Relaxed structures from a DFT study of the reaction PH2* + H* → PH* + H2(g) (elimination from an adsorbed fragment; the group's H leaves with the other site's H) at the two atoms of one dimer (Ge-PH2 and Ge-H) on otherwise H-covered Si(001)-2×1

They can include metastable forms and reference structures, such as a clean host or a free molecule. Learned potentials proposed many of the starting structures, and made any amorphous part.

A slab (Ge2H49PSi110), relaxed in r2SCAN+rVV10 with the first 64 atoms held:
162
Lattice="15.3748 0 0 0 15.3748 0 0 0 25" pbc="T T F"
H 1.922 0.789 6
H 5.766 0.789 6
H 9.609 0.789 6
H 13.453 0.789 6
H 1.922 3.055 6
H 5.766 3.055 6
H 9.609 3.055 6
H 13.453 3.055 6
H 1.922 4.633 6
H 5.766 4.633 6
H 9.609 4.633 6
H 13.453 4.633 6
H 1.922 6.899 6
H 5.766 6.899 6
H 9.609 6.899 6
H 13.453 6.899 6
H 1.922 8.476 6
H 5.766 8.476 6
H 9.609 8.476 6
H 13.453 8.476 6
H 1.922 10.742 6
H 5.766 10.742 6
H 9.609 10.742 6
H 13.453 10.742 6
H 1.922 12.32 6
H 5.766 12.32 6
H 9.609 12.32 6
H 13.453 12.32 6
H 1.922 14.586 6
H 5.766 14.586 6
H 9.609 14.586 6
H 13.453 14.586 6
Si 1.922 1.922 6.968
Si 5.766 1.922 6.968
Si 9.609 1.922 6.968
Si 13.453 1.922 6.968
Si 1.922 5.766 6.968
Si 5.766 5.766 6.968
Si 9.609 5.766 6.968
Si 13.453 5.766 6.968
Si 1.922 9.609 6.968
Si 5.766 9.609 6.968
Si 9.609 9.609 6.968
Si 13.453 9.609 6.968
Si 1.922 13.453 6.968
Si 5.766 13.453 6.968
Si 9.609 13.453 6.968
Si 13.453 13.453 6.968
Si 0 1.922 8.327
Si 3.844 1.922 8.327
Si 7.687 1.922 8.327
Si 11.531 1.922 8.327
Si 0 5.766 8.327
Si 3.844 5.766 8.327
Si 7.687 5.766 8.327
Si 11.531 5.766 8.327
Si 0 9.609 8.327
Si 3.844 9.609 8.327
Si 7.687 9.609 8.327
Si 11.531 9.609 8.327
Si 0 13.453 8.327
Si 3.844 13.453 8.327
Si 7.687 13.453 8.327
Si 11.531 13.453 8.327
Si 3.876 0 9.684
Si 7.654 0 9.683
Si 11.565 0 9.683
Si 15.342 0 9.684
Si 3.875 3.843 9.682
Si 7.655 3.844 9.684
Si 11.564 3.843 9.684
Si 15.343 3.843 9.683
Si 3.877 7.687 9.685
Si 7.656 7.687 9.687
Si 11.563 7.687 9.686
Si 15.341 7.688 9.685
Si 3.875 11.532 9.682
Si 7.655 11.531 9.685
Si 11.564 11.532 9.684
Si 15.343 11.532 9.683
Si 1.922 0 10.958
Si 9.609 0 10.956
Si 1.922 3.844 10.959
Si 9.61 3.845 10.96
Si 1.922 7.687 10.959
Si 9.61 7.687 10.965
Si 1.922 11.531 10.959
Si 9.61 11.53 10.96
Si 5.765 0 11.125
Si 13.454 0 11.125
Si 5.763 3.841 11.122
Si 13.455 3.841 11.122
Si 5.766 7.687 11.127
Si 13.452 7.688 11.129
Si 5.763 11.533 11.122
Si 13.455 11.534 11.122
Si 1.922 1.922 12.274
Si 9.609 1.921 12.272
Si 1.923 5.765 12.275
Si 9.612 5.765 12.281
Si 1.923 9.609 12.275
Si 9.612 9.61 12.281
Si 1.922 13.453 12.274
Si 9.609 13.454 12.273
Si 5.763 1.921 12.526
Si 13.454 1.921 12.527
Si 5.759 5.761 12.524
Si 13.457 5.76 12.525
Si 5.76 9.614 12.524
Si 13.457 9.615 12.525
Si 5.764 13.453 12.526
Si 13.454 13.453 12.527
Si 0.109 1.922 13.768
Si 3.734 1.922 13.768
Si 7.795 1.917 13.764
Si 11.421 1.916 13.765
Si 7.787 5.742 13.758
Si 11.431 5.739 13.767
Si 0.11 5.764 13.767
Si 3.733 5.766 13.771
Si 0.11 9.61 13.767
Si 3.734 9.608 13.771
Si 7.789 9.634 13.758
Si 11.431 9.634 13.767
Si 0.11 13.452 13.768
Si 3.734 13.452 13.768
Si 7.795 13.459 13.765
Si 11.422 13.459 13.765
Si 0.718 0 14.987
Si 3.126 0 14.987
Si 8.404 0 14.987
Si 10.812 0 14.987
Si 0.718 3.843 14.988
Si 3.126 3.843 14.989
Si 8.403 3.832 14.987
Si 10.812 3.829 14.99
Si 0.716 7.687 14.986
Si 3.125 7.687 14.992
Ge 8.36 7.688 15.032
Ge 10.857 7.687 15.029
Si 0.718 11.531 14.988
Si 3.127 11.531 14.989
Si 8.403 11.543 14.987
Si 10.812 11.545 14.99
H 0.182 -0.001 16.38
H 3.662 0.001 16.381
H 7.866 0 16.38
H 11.349 0 16.38
H 0.181 3.843 16.382
H 3.662 3.842 16.383
H 7.864 3.832 16.381
H 11.347 3.831 16.384
H 0.177 7.686 16.378
H 3.653 7.687 16.387
H 0.181 11.53 16.381
H 3.662 11.533 16.383
H 7.864 11.54 16.38
H 11.348 11.544 16.384
H 11.399 7.687 16.467
P 7.322 7.689 17.122
H 8.073 6.585 17.611
H 8.213 8.643 17.686

A slab (Ge2H47PSi110), relaxed in r2SCAN+rVV10 with the first 64 atoms held:
160
Lattice="15.3748 0 0 0 15.3748 0 0 0 25" pbc="T T F"
H 1.922 0.789 6
H 5.766 0.789 6
H 9.609 0.789 6
H 13.453 0.789 6
H 1.922 3.055 6
H 5.766 3.055 6
H 9.609 3.055 6
H 13.453 3.055 6
H 1.922 4.633 6
H 5.766 4.633 6
H 9.609 4.633 6
H 13.453 4.633 6
H 1.922 6.899 6
H 5.766 6.899 6
H 9.609 6.899 6
H 13.453 6.899 6
H 1.922 8.476 6
H 5.766 8.476 6
H 9.609 8.476 6
H 13.453 8.476 6
H 1.922 10.742 6
H 5.766 10.742 6
H 9.609 10.742 6
H 13.453 10.742 6
H 1.922 12.32 6
H 5.766 12.32 6
H 9.609 12.32 6
H 13.453 12.32 6
H 1.922 14.586 6
H 5.766 14.586 6
H 9.609 14.586 6
H 13.453 14.586 6
Si 1.922 1.922 6.968
Si 5.766 1.922 6.968
Si 9.609 1.922 6.968
Si 13.453 1.922 6.968
Si 1.922 5.766 6.968
Si 5.766 5.766 6.968
Si 9.609 5.766 6.968
Si 13.453 5.766 6.968
Si 1.922 9.609 6.968
Si 5.766 9.609 6.968
Si 9.609 9.609 6.968
Si 13.453 9.609 6.968
Si 1.922 13.453 6.968
Si 5.766 13.453 6.968
Si 9.609 13.453 6.968
Si 13.453 13.453 6.968
Si 0 1.922 8.327
Si 3.844 1.922 8.327
Si 7.687 1.922 8.327
Si 11.531 1.922 8.327
Si 0 5.766 8.327
Si 3.844 5.766 8.327
Si 7.687 5.766 8.327
Si 11.531 5.766 8.327
Si 0 9.609 8.327
Si 3.844 9.609 8.327
Si 7.687 9.609 8.327
Si 11.531 9.609 8.327
Si 0 13.453 8.327
Si 3.844 13.453 8.327
Si 7.687 13.453 8.327
Si 11.531 13.453 8.327
Si 3.876 0 9.683
Si 7.653 0 9.683
Si 11.565 0 9.683
Si 15.342 0 9.684
Si 3.874 3.842 9.681
Si 7.655 3.844 9.685
Si 11.563 3.843 9.684
Si 15.343 3.843 9.683
Si 3.878 7.687 9.685
Si 7.657 7.688 9.687
Si 11.564 7.687 9.686
Si 15.342 7.687 9.685
Si 3.875 11.532 9.682
Si 7.655 11.53 9.684
Si 11.564 11.531 9.684
Si 15.344 11.532 9.683
Si 1.922 0 10.958
Si 9.609 0 10.954
Si 1.922 3.844 10.958
Si 9.611 3.845 10.962
Si 1.923 7.687 10.959
Si 9.612 7.687 10.966
Si 1.922 11.531 10.959
Si 9.611 11.53 10.961
Si 5.764 0 11.124
Si 13.454 0.001 11.125
Si 5.761 3.839 11.119
Si 13.454 3.841 11.123
Si 5.767 7.687 11.129
Si 13.452 7.688 11.128
Si 5.762 11.534 11.121
Si 13.455 11.535 11.123
Si 1.921 1.922 12.274
Si 9.608 1.92 12.272
Si 1.923 5.765 12.275
Si 9.607 5.769 12.285
Si 1.924 9.609 12.275
Si 9.61 9.605 12.285
Si 1.922 13.453 12.274
Si 9.609 13.455 12.271
Si 5.763 1.921 12.526
Si 13.453 1.921 12.527
Si 5.757 5.756 12.521
Si 13.457 5.762 12.525
Si 5.758 9.616 12.523
Si 13.459 9.614 12.524
Si 5.763 13.453 12.526
Si 13.454 13.455 12.527
Si 0.109 1.922 13.768
Si 3.734 1.922 13.768
Si 7.795 1.916 13.764
Si 11.42 1.916 13.764
Si 7.783 5.734 13.756
Si 11.433 5.741 13.771
Si 0.111 5.764 13.768
Si 3.734 5.765 13.771
Si 0.111 9.61 13.768
Si 3.734 9.609 13.772
Si 7.786 9.643 13.758
Si 11.435 9.636 13.77
Si 0.11 13.453 13.768
Si 3.734 13.453 13.768
Si 7.796 13.459 13.762
Si 11.422 13.462 13.763
Si 0.718 0 14.987
Si 3.126 0 14.987
Si 8.404 0 14.986
Si 10.812 0.001 14.987
Si 0.718 3.843 14.989
Si 3.126 3.843 14.99
Si 8.401 3.829 14.99
Si 10.81 3.828 14.989
Si 0.717 7.687 14.986
Si 3.126 7.687 14.992
Ge 8.304 7.681 15.045
Ge 10.844 7.69 15.044
Si 0.718 11.532 14.988
Si 3.126 11.532 14.989
Si 8.406 11.548 14.99
Si 10.814 11.549 14.988
H 0.182 -0.001 16.381
H 3.662 0.001 16.381
H 11.349 0 16.379
H 0.181 3.843 16.382
H 3.663 3.843 16.383
H 7.862 3.833 16.381
H 11.348 3.827 16.382
H 0.179 7.687 16.379
H 3.653 7.687 16.388
H 0.181 11.531 16.381
H 3.663 11.533 16.383
H 7.866 11.55 16.382
H 11.351 11.549 16.382
H 7.865 15.373 16.378
P 7.261 7.639 17.09
H 7.664 8.971 17.4

A slab (Ge2H47PSi110), relaxed in r2SCAN+rVV10 with the first 64 atoms held:
160
Lattice="15.3748 0 0 0 15.3748 0 0 0 25" pbc="T T F"
H 1.922 0.789 6
H 5.766 0.789 6
H 9.609 0.789 6
H 13.453 0.789 6
H 1.922 3.055 6
H 5.766 3.055 6
H 9.609 3.055 6
H 13.453 3.055 6
H 1.922 4.633 6
H 5.766 4.633 6
H 9.609 4.633 6
H 13.453 4.633 6
H 1.922 6.899 6
H 5.766 6.899 6
H 9.609 6.899 6
H 13.453 6.899 6
H 1.922 8.476 6
H 5.766 8.476 6
H 9.609 8.476 6
H 13.453 8.476 6
H 1.922 10.742 6
H 5.766 10.742 6
H 9.609 10.742 6
H 13.453 10.742 6
H 1.922 12.32 6
H 5.766 12.32 6
H 9.609 12.32 6
H 13.453 12.32 6
H 1.922 14.586 6
H 5.766 14.586 6
H 9.609 14.586 6
H 13.453 14.586 6
Si 1.922 1.922 6.968
Si 5.766 1.922 6.968
Si 9.609 1.922 6.968
Si 13.453 1.922 6.968
Si 1.922 5.766 6.968
Si 5.766 5.766 6.968
Si 9.609 5.766 6.968
Si 13.453 5.766 6.968
Si 1.922 9.609 6.968
Si 5.766 9.609 6.968
Si 9.609 9.609 6.968
Si 13.453 9.609 6.968
Si 1.922 13.453 6.968
Si 5.766 13.453 6.968
Si 9.609 13.453 6.968
Si 13.453 13.453 6.968
Si 0 1.922 8.327
Si 3.844 1.922 8.327
Si 7.687 1.922 8.327
Si 11.531 1.922 8.327
Si 0 5.766 8.327
Si 3.844 5.766 8.327
Si 7.687 5.766 8.327
Si 11.531 5.766 8.327
Si 0 9.609 8.327
Si 3.844 9.609 8.327
Si 7.687 9.609 8.327
Si 11.531 9.609 8.327
Si 0 13.453 8.327
Si 3.844 13.453 8.327
Si 7.687 13.453 8.327
Si 11.531 13.453 8.327
Si 3.876 0 9.684
Si 7.655 0 9.684
Si 11.564 0 9.684
Si 15.343 0 9.684
Si 3.875 3.843 9.682
Si 7.651 3.841 9.677
Si 11.568 3.841 9.677
Si 15.344 3.843 9.682
Si 3.881 7.687 9.69
Si 7.664 7.687 9.694
Si 11.555 7.687 9.694
Si 15.338 7.687 9.69
Si 3.875 11.532 9.683
Si 7.65 11.534 9.677
Si 11.568 11.534 9.677
Si 15.344 11.532 9.682
Si 9.609 3.835 10.937
Si 9.609 11.541 10.935
Si 1.922 0 10.958
Si 9.609 0 10.958
Si 1.922 3.844 10.959
Si 1.922 7.687 10.96
Si 9.609 7.686 10.992
Si 1.922 11.531 10.959
Si 5.765 0 11.124
Si 13.453 0 11.124
Si 5.764 3.841 11.121
Si 13.455 3.841 11.121
Si 5.774 7.686 11.137
Si 13.445 7.687 11.137
Si 5.764 11.534 11.121
Si 13.455 11.534 11.121
Si 1.922 1.922 12.274
Si 9.609 1.925 12.266
Si 9.609 5.736 12.28
Si 1.922 5.765 12.276
Si 1.922 9.609 12.276
Si 9.609 9.638 12.278
Si 1.922 13.453 12.274
Si 9.609 13.45 12.266
Si 5.764 1.922 12.526
Si 13.455 1.922 12.526
Si 5.764 5.754 12.532
Si 13.454 5.754 12.532
Si 5.763 9.619 12.532
Si 13.456 9.619 12.532
Si 5.763 13.454 12.525
Si 13.456 13.454 12.526
Si 0.11 1.922 13.768
Si 3.734 1.922 13.768
Si 7.798 1.916 13.761
Si 11.421 1.916 13.76
Si 7.797 5.696 13.77
Si 11.421 5.696 13.77
Si 0.11 5.764 13.771
Si 3.733 5.764 13.771
Si 0.111 9.61 13.772
Si 3.733 9.61 13.772
Si 7.798 9.684 13.766
Si 11.421 9.684 13.767
Si 0.11 13.453 13.768
Si 3.734 13.453 13.768
Si 7.797 13.463 13.759
Si 11.421 13.463 13.759
Ge 8.342 7.689 14.925
Ge 10.879 7.689 14.926
Si 0.718 0 14.987
Si 3.126 0 14.987
Si 8.406 0.002 14.98
Si 10.813 0.002 14.98
Si 0.718 3.842 14.99
Si 3.126 3.842 14.991
Si 8.407 3.805 15.02
Si 10.812 3.805 15.019
Si 0.717 7.687 14.99
Si 3.127 7.687 14.99
Si 0.718 11.533 14.99
Si 3.126 11.533 14.991
Si 8.407 11.573 15.016
Si 10.811 11.573 15.016
H 0.182 0 16.381
H 3.661 0 16.381
H 7.867 -0.001 16.372
H 11.352 0 16.372
H 0.181 3.841 16.384
H 3.663 3.841 16.384
H 7.856 3.8 16.407
H 11.363 3.801 16.406
H 0.183 7.686 16.384
H 3.662 7.687 16.384
H 0.182 11.534 16.384
H 3.663 11.535 16.384
H 7.859 11.571 16.405
H 11.359 11.571 16.405
P 9.609 7.575 16.896
H 9.609 8.99 17.078
